Relaxed point defects in Mg2GaSbN4 (Pmn21)

Each is one defect in a periodic cell, named by the atoms that it adds and removes. Nearby atoms may have rearranged, and its site needn't be the most stable one. Unless it was free, the lattice is the bulk crystal's, which may come from another functional.

One interstitial As atom (AsGa8Mg16N32Sb8, charge -3), loosely relaxed in r2SCAN:
65
Lattice="6.5499 5.8716 -5.3396 6.5499 -5.8716 -5.3396 -6.5499 5.8716 -5.3396" pbc="T T T"
As 7.182 5.217 -15.101
Mg 5.021 4.881 -13.28
N 4.924 6.956 -12.773
N 3.258 3.903 -12.673
N 6.538 3.74 -12.42
Mg 1.767 1.224 -10.771
Mg 8.226 0.916 -10.682
Ga 3.274 4.04 -10.734
Mg 4.886 6.913 -10.703
Mg 4.8 0.909 -10.64
Mg 11.579 0.879 -10.619
Mg 1.567 6.932 -10.613
Sb 6.51 3.801 -10.379
N 4.82 4.989 -10.18
N 6.532 1.779 -10.088
N 1.632 4.941 -10.134
N 9.852 1.997 -9.985
N 0.04 2.161 -10.019
N 3.345 2.259 -10.03
N 3.24 7.983 -10.012
N -0.128 7.653 -9.753
N 2.521 -0.502 -9.729
N 6.536 3.805 -8.27
Ga 6.51 1.885 -8.155
Mg 4.808 -0.982 -8.102
Ga 0.001 2.009 -8.079
Sb 3.247 2.018 -8.061
Mg 1.626 4.91 -8.059
Mg 4.867 4.922 -8.095
Mg 8.18 -0.945 -8.012
Sb 9.792 2.019 -7.996
Mg -1.676 4.917 -7.967
Sb 3.286 7.848 -8.008
Ga -0.022 7.846 -7.854
Mg 1.677 -0.97 -7.523
N 4.864 0.979 -7.454
N 6.515 -1.987 -7.382
N 8.147 1.039 -7.381
N -0.009 3.85 -7.398
N 1.676 6.85 -7.398
N -1.723 6.877 -7.36
N 4.95 6.887 -7.403
N 1.596 1.149 -7.335
N -3.337 3.883 -7.271
N 3.242 3.878 -7.34
N 3.346 -2.101 -7.225
Sb 6.043 3.439 -5.571
Sb 6.524 -1.885 -5.38
Sb 0.048 3.842 -5.403
Ga 3.164 3.887 -5.386
Ga 3.298 -2.045 -5.305
Mg 4.82 0.887 -5.33
Mg 1.605 0.996 -5.286
Ga -3.192 3.968 -5.306
N 1.737 -0.986 -4.909
N -1.517 4.804 -4.794
N 4.85 -1.037 -4.704
N 3.236 2.043 -4.706
N 1.624 4.822 -4.741
N 4.641 4.78 -4.662
N -0.026 2.013 -4.626
Mg 1.628 -0.931 -2.741
Ga -0.02 2.019 -2.67
Sb 3.288 2.058 -2.715
N 1.624 1.08 -2.142

One interstitial As atom (AsGa8Mg16N32Sb8, charge -1), loosely relaxed in r2SCAN:
65
Lattice="6.5499 5.8716 -5.3396 6.5499 -5.8716 -5.3396 -6.5499 5.8716 -5.3396" pbc="T T T"
Mg 4.828 4.877 -13.264
N 3.171 3.725 -12.755
N 4.917 6.933 -12.829
N 6.498 3.816 -12.655
Ga 2.923 3.546 -10.861
Mg 5.002 7.143 -10.787
Mg 1.514 0.891 -10.694
Mg 4.898 1.028 -10.679
Mg 8.182 0.997 -10.677
Sb 6.705 3.911 -10.658
Mg 1.734 6.796 -10.664
Mg 11.413 0.927 -10.576
Sb 0.005 9.658 -10.619
N 1.424 4.749 -10.17
N 3.283 8.128 -10.051
N 3.16 1.85 -10.005
N -0.054 1.977 -9.987
N 9.8 2.033 -10.003
N 6.528 2.051 -9.961
As 3.861 5.251 -9.889
N 0.018 7.799 -9.942
N 5.802 5.382 -9.733
Mg 4.864 -0.992 -8.06
Mg 1.721 4.882 -8.074
Sb 3.288 7.841 -8.073
Mg 1.613 -0.988 -7.977
Mg 8.133 -0.98 -7.988
Ga 0.005 2.005 -8.049
Sb 3.237 1.964 -7.994
Ga 6.529 1.959 -8.002
Sb 9.789 2.042 -8.013
Mg -1.638 4.888 -8.016
Ga -0.012 7.825 -7.995
Mg 4.954 4.912 -7.724
N 6.483 -2.062 -7.403
N 1.572 1.003 -7.407
N 4.908 0.987 -7.443
N 8.165 1.018 -7.416
N 0.025 3.854 -7.382
N -1.644 6.874 -7.422
N 1.619 6.89 -7.429
N 3.254 -2.044 -7.339
N 6.561 3.751 -7.26
N -3.302 3.908 -7.314
N 4.929 6.968 -7.303
N 3.258 3.77 -7.201
Sb 6.388 -2.069 -5.413
Ga 3.312 -2.033 -5.402
Mg 4.922 0.918 -5.356
Ga -3.294 4.03 -5.361
Sb 0.032 3.979 -5.385
Mg 1.553 0.924 -5.315
Ga 3.243 3.826 -5.285
N 1.834 -1.059 -4.773
N 4.836 -1.048 -4.753
N -1.626 4.937 -4.797
N 3.261 1.955 -4.731
N -4.961 4.85 -4.71
N 4.886 4.775 -4.717
N 1.678 4.904 -4.736
N 0.061 2.17 -4.649
Sb 3.236 1.881 -2.758
Mg 1.558 -0.996 -2.711
Ga -0.039 1.969 -2.722
N 1.568 0.982 -2.103

One interstitial As atom (AsGa8Mg16N32Sb8, charge +1), loosely relaxed in r2SCAN:
65
Lattice="6.5499 5.8716 -5.3396 6.5499 -5.8716 -5.3396 -6.5499 5.8716 -5.3396" pbc="T T T"
Mg 4.865 4.882 -13.393
N 4.908 6.871 -12.796
N 3.217 3.811 -12.739
N 6.481 3.843 -12.655
Ga 2.866 3.606 -10.88
Mg 1.535 0.876 -10.718
Mg 4.891 0.977 -10.722
Mg 8.168 1.006 -10.666
Sb 6.642 3.889 -10.651
Mg 1.625 6.787 -10.68
Mg 5.028 7.03 -10.734
Mg 11.413 1.019 -10.552
Sb 0.099 9.625 -10.613
N 1.398 4.776 -10.153
N 3.179 1.884 -10.093
N 3.286 7.939 -10.063
N -0.023 1.996 -9.98
N 6.501 2.035 -9.972
N 9.775 2.054 -9.981
N -0.007 7.798 -9.917
N 5.58 5.246 -9.6
As 3.779 5.044 -9.387
Mg 8.147 -0.973 -8.054
Sb 3.258 1.939 -8.102
Mg 4.865 -0.991 -8.044
Ga -0.009 1.99 -8.044
Ga 6.541 1.953 -8.018
Sb 9.786 2.016 -7.993
Mg -1.673 4.883 -8.028
Mg 1.514 4.941 -8.017
Ga -0.028 7.843 -7.974
Sb 3.274 7.828 -8.046
Mg 1.625 -0.974 -7.948
N 4.904 1.011 -7.458
N 3.342 3.893 -7.527
N -1.663 6.883 -7.462
N 6.515 -2.037 -7.409
N 1.605 1.048 -7.424
N 8.159 0.988 -7.429
N -0.032 3.817 -7.364
Mg 5.189 5.031 -7.365
N 1.593 6.916 -7.401
N 3.248 -2.052 -7.347
N -3.278 3.866 -7.29
N 4.947 7.046 -7.267
N 6.68 3.722 -7.249
Sb 6.358 -2.056 -5.422
Ga 3.258 -2.018 -5.403
Mg 4.906 0.941 -5.368
Sb 0.007 3.919 -5.375
Ga 3.274 3.901 -5.404
Mg 1.635 0.973 -5.345
Ga -3.262 3.92 -5.348
N 4.943 4.822 -4.909
N 1.744 -1.024 -4.799
N 4.793 -1.033 -4.773
N 3.289 2.069 -4.78
N -1.637 4.881 -4.779
N 1.689 4.875 -4.829
N -4.889 4.82 -4.685
N 0.07 2.1 -4.649
Sb 3.249 1.953 -2.779
Mg 1.644 -0.995 -2.714
Ga -0.016 1.998 -2.716
N 1.6 1.006 -2.137

One interstitial As atom (AsGa8Mg16N32Sb8, charge +3), loosely relaxed in r2SCAN:
65
Lattice="6.5499 5.8716 -5.3396 6.5499 -5.8716 -5.3396 -6.5499 5.8716 -5.3396" pbc="T T T"
Mg 4.914 4.891 -13.362
N 4.925 6.882 -12.796
N 6.477 3.787 -12.633
N 3.277 3.898 -12.626
Mg 1.642 1.025 -10.765
Mg 4.908 1.02 -10.758
Mg 8.165 0.977 -10.735
Mg 11.486 0.977 -10.734
Ga 3.274 3.935 -10.681
Mg 1.62 6.804 -10.711
Mg 4.931 6.803 -10.711
Sb 0.116 3.791 -10.637
Sb 6.432 3.79 -10.636
N 9.825 2.017 -10.151
N 3.276 7.855 -10.137
N 3.275 2.09 -10.026
N 1.665 4.859 -10.038
N 4.884 4.857 -10.037
N 0.059 7.925 -9.975
N 0.014 1.959 -9.944
N 6.538 1.958 -9.945
As 3.264 -0.658 -9.069
Sb 9.826 1.892 -8.155
Mg -1.629 4.922 -8.122
Sb 3.275 7.843 -8.143
Mg 8.19 -0.981 -8.021
Ga -0.011 1.985 -7.997
Ga 6.563 1.985 -7.998
Sb 3.274 2.075 -8.005
Mg 1.637 4.932 -7.963
Mg 4.913 4.933 -7.962
Sb -3.271 7.928 -8.006
Ga 0.008 7.875 -8.036
N -3.272 3.802 -7.612
N 3.273 -1.939 -7.527
N 8.176 1.01 -7.456
N -1.621 6.892 -7.497
N 1.637 6.95 -7.466
N 4.915 6.952 -7.465
N -0.044 3.856 -7.357
N 6.594 3.854 -7.358
N 6.627 -2.085 -7.294
N 1.621 1.138 -7.328
N 4.929 1.137 -7.334
N 3.275 3.916 -7.293
Mg 1.489 -0.871 -7.19
Mg 5.065 -0.874 -7.219
Ga -3.269 3.63 -5.75
Sb -0.005 3.869 -5.365
Ga 3.276 3.933 -5.36
Sb 6.556 3.869 -5.367
Ga 3.277 -2.008 -5.272
Mg 1.636 1.106 -5.222
Mg 4.916 1.102 -5.231
N 1.615 -1.014 -4.965
N 4.935 -1.014 -4.968
N -4.702 4.813 -4.941
N -1.847 4.813 -4.927
N 1.61 4.878 -4.772
N 4.941 4.878 -4.773
N -0.06 2.054 -4.635
N 3.278 2.133 -4.647
Mg 1.632 -0.951 -2.779
Ga -0.006 2.003 -2.696
N 1.626 1.021 -2.162

One interstitial As atom (AsGa8Mg16N32Sb8, charge -2, atomic moments summing to 0.6 μB), loosely relaxed in r2SCAN:
65
Lattice="6.5499 5.8716 -5.3396 6.5499 -5.8716 -5.3396 -6.5499 5.8716 -5.3396" pbc="T T T"
As 7.303 5.153 -14.917
Mg 4.957 4.885 -13.24
N 4.919 6.951 -12.777
N 3.226 3.886 -12.663
N 6.496 3.74 -12.436
Mg 1.753 1.246 -10.784
Mg 8.208 0.922 -10.7
Ga 3.252 4.027 -10.725
Mg 4.883 6.912 -10.706
Mg 4.803 0.907 -10.649
Mg 11.513 0.894 -10.622
Mg 1.561 6.915 -10.619
Sb 6.474 3.794 -10.377
N 4.799 4.985 -10.192
N 6.521 1.784 -10.097
N 1.61 4.918 -10.125
N 9.829 2.001 -9.996
N 0.02 2.1 -10.027
N 3.334 2.243 -10.017
N 3.233 7.983 -10.029
N 2.517 -0.511 -9.852
N -0.124 7.691 -9.776
N 6.546 3.824 -8.29
Ga 6.517 1.897 -8.16
Mg 4.83 -0.973 -8.097
Ga 0.005 1.993 -8.073
Mg 1.634 4.909 -8.05
Mg 4.869 4.935 -8.104
Mg 8.164 -0.948 -8.014
Sb 3.261 2.034 -8.041
Sb 9.787 2.008 -8.006
Mg -1.658 4.91 -7.977
Sb 3.271 7.868 -8.025
Ga -0.033 7.844 -7.87
N 6.513 -2.004 -7.381
N 4.88 0.995 -7.446
N 8.142 1.038 -7.387
N 0.001 3.837 -7.404
N -1.721 6.869 -7.37
N 1.663 6.863 -7.417
N 4.928 6.896 -7.407
N 1.613 1.153 -7.323
N -3.329 3.878 -7.311
N 3.263 3.892 -7.322
N 3.339 -2.076 -7.246
Mg 1.648 -0.957 -7.225
Sb 6.1 3.493 -5.572
Sb 6.521 -1.925 -5.382
Sb 0.06 3.845 -5.408
Ga -3.152 3.931 -5.366
Ga 3.195 3.908 -5.365
Ga 3.32 -2.053 -5.31
Mg 4.836 0.894 -5.325
Mg 1.615 1.042 -5.261
N 1.727 -0.977 -4.985
N -1.515 4.799 -4.801
N 4.864 -1.047 -4.71
N 3.256 2.06 -4.698
N 1.635 4.831 -4.745
N -0.033 2.019 -4.63
N 4.698 4.792 -4.648
Mg 1.651 -0.933 -2.8
Ga -0.035 2.013 -2.68
Sb 3.283 2.047 -2.71
N 1.611 1.059 -2.152

One interstitial As atom (AsGa8Mg16N32Sb8, atomic moments summing to 0.6 μB), loosely relaxed in r2SCAN:
65
Lattice="6.5499 5.8716 -5.3396 6.5499 -5.8716 -5.3396 -6.5499 5.8716 -5.3396" pbc="T T T"
Mg 4.954 4.895 -13.38
N 4.969 6.881 -12.784
N 6.496 3.761 -12.601
N 3.291 3.902 -12.647
Mg 1.52 1.276 -10.774
Mg 4.89 0.949 -10.666
Mg 8.185 0.945 -10.704
Mg 11.496 0.965 -10.674
Ga 3.28 3.998 -10.7
Mg 5.02 6.778 -10.692
Mg 1.657 6.894 -10.686
Sb 6.514 3.8 -10.621
N 9.823 2.007 -10.082
N 3.268 2.187 -10.059
N 1.633 4.923 -10.126
N -0.079 2.156 -9.982
N 4.927 4.851 -10.045
N 3.375 7.777 -10.034
N 0.029 7.932 -9.966
N 6.551 1.954 -9.932
As 2.718 -0.643 -9.755
N 0.861 -0.543 -9.693
Sb 9.857 1.916 -8.105
Ga 0.028 1.997 -8.05
Sb 3.271 1.985 -8.058
Mg 4.901 -0.965 -8.038
Mg 8.199 -0.97 -8.017
Ga 6.569 1.972 -7.988
Mg -1.581 4.911 -8.019
Mg 1.687 4.899 -8.049
Mg 4.932 4.905 -7.972
Ga 0.016 7.845 -8.008
Sb -3.235 7.916 -8.008
Sb 3.307 7.856 -8.026
Mg 1.534 -0.91 -7.583
N 1.645 6.886 -7.453
N 6.551 -2.023 -7.37
N 4.94 1.039 -7.422
N 8.199 1.021 -7.428
N -3.187 3.775 -7.431
N 0.057 3.836 -7.396
N -1.611 6.893 -7.416
N 4.965 6.903 -7.418
N 3.281 -2.054 -7.273
N 1.62 1.136 -7.296
N 3.302 3.843 -7.34
N 6.607 3.842 -7.32
Ga -2.883 3.587 -5.561
Sb 6.523 -1.9 -5.377
Sb 0.171 3.824 -5.407
Ga 3.263 3.866 -5.398
Ga 3.298 -2.011 -5.326
Mg 4.921 1.012 -5.336
Sb 6.414 3.911 -5.326
Mg 1.687 0.976 -5.234
N 1.645 -1.059 -4.789
N 4.87 -0.962 -4.765
N -1.418 4.778 -4.815
N 1.731 4.847 -4.759
N 4.76 4.847 -4.778
N 3.309 2.059 -4.658
N 0.045 1.999 -4.641
Mg 1.704 -0.982 -2.652
Ga 0.004 2.009 -2.704
N 1.645 1.043 -2.13

One interstitial As atom (AsGa8Mg16N32Sb8, charge +2, atomic moments summing to 0.7 μB), loosely relaxed in r2SCAN:
65
Lattice="6.5499 5.8716 -5.3396 6.5499 -5.8716 -5.3396 -6.5499 5.8716 -5.3396" pbc="T T T"
Mg 4.877 4.886 -13.407
N 4.911 6.866 -12.81
N 3.221 3.823 -12.743
N 6.491 3.839 -12.668
Ga 2.797 3.592 -10.928
Mg 5.019 7.012 -10.753
Mg 1.557 0.876 -10.709
Mg 4.899 0.97 -10.718
Mg 8.177 0.995 -10.666
Sb 6.659 3.851 -10.674
Mg 1.625 6.8 -10.691
Mg 11.415 1.022 -10.562
Sb 0.119 9.623 -10.609
N 3.21 1.947 -10.091
N 1.427 4.775 -10.145
N -0.014 1.997 -9.992
N 6.511 2.019 -9.971
N 9.779 2.063 -9.991
N 3.289 7.919 -10.046
N -0.001 7.796 -9.919
N 5.472 5.157 -9.682
As 3.738 5.071 -9.299
Mg 8.14 -0.967 -8.071
Ga -0.015 1.988 -8.052
Sb 3.266 1.955 -8.091
Mg 1.629 -0.957 -7.952
Mg 4.872 -0.974 -8.043
Ga 6.554 1.959 -8.018
Sb 9.79 2.01 -8.003
Mg -1.677 4.882 -8.012
Mg 1.475 4.943 -7.978
Ga -0.028 7.836 -7.981
Sb 3.26 7.878 -8.03
N 4.909 1.03 -7.46
N 3.344 3.925 -7.532
N -1.66 6.884 -7.457
N 6.515 -2.045 -7.403
N 8.163 0.984 -7.433
N 1.613 1.065 -7.436
N -0.046 3.804 -7.357
N 1.603 6.92 -7.405
N 3.254 -2.017 -7.326
N -3.274 3.853 -7.288
Mg 5.201 5.011 -7.308
N 4.921 7.017 -7.305
N 6.694 3.725 -7.25
Sb 6.349 -2.055 -5.419
Ga 3.255 -2.002 -5.383
Mg 1.639 0.978 -5.354
Mg 4.91 0.953 -5.368
Ga -3.25 3.905 -5.352
Sb -0.001 3.898 -5.369
Ga 3.276 3.909 -5.383
N 4.956 4.824 -4.924
N 1.721 -1.017 -4.792
N 4.804 -1.02 -4.76
N 3.289 2.074 -4.781
N -1.637 4.872 -4.774
N 1.68 4.864 -4.835
N -4.868 4.818 -4.683
N 0.06 2.072 -4.647
Sb 3.257 1.948 -2.781
Mg 1.661 -0.997 -2.701
Ga -0.016 1.99 -2.717
N 1.605 1.012 -2.128
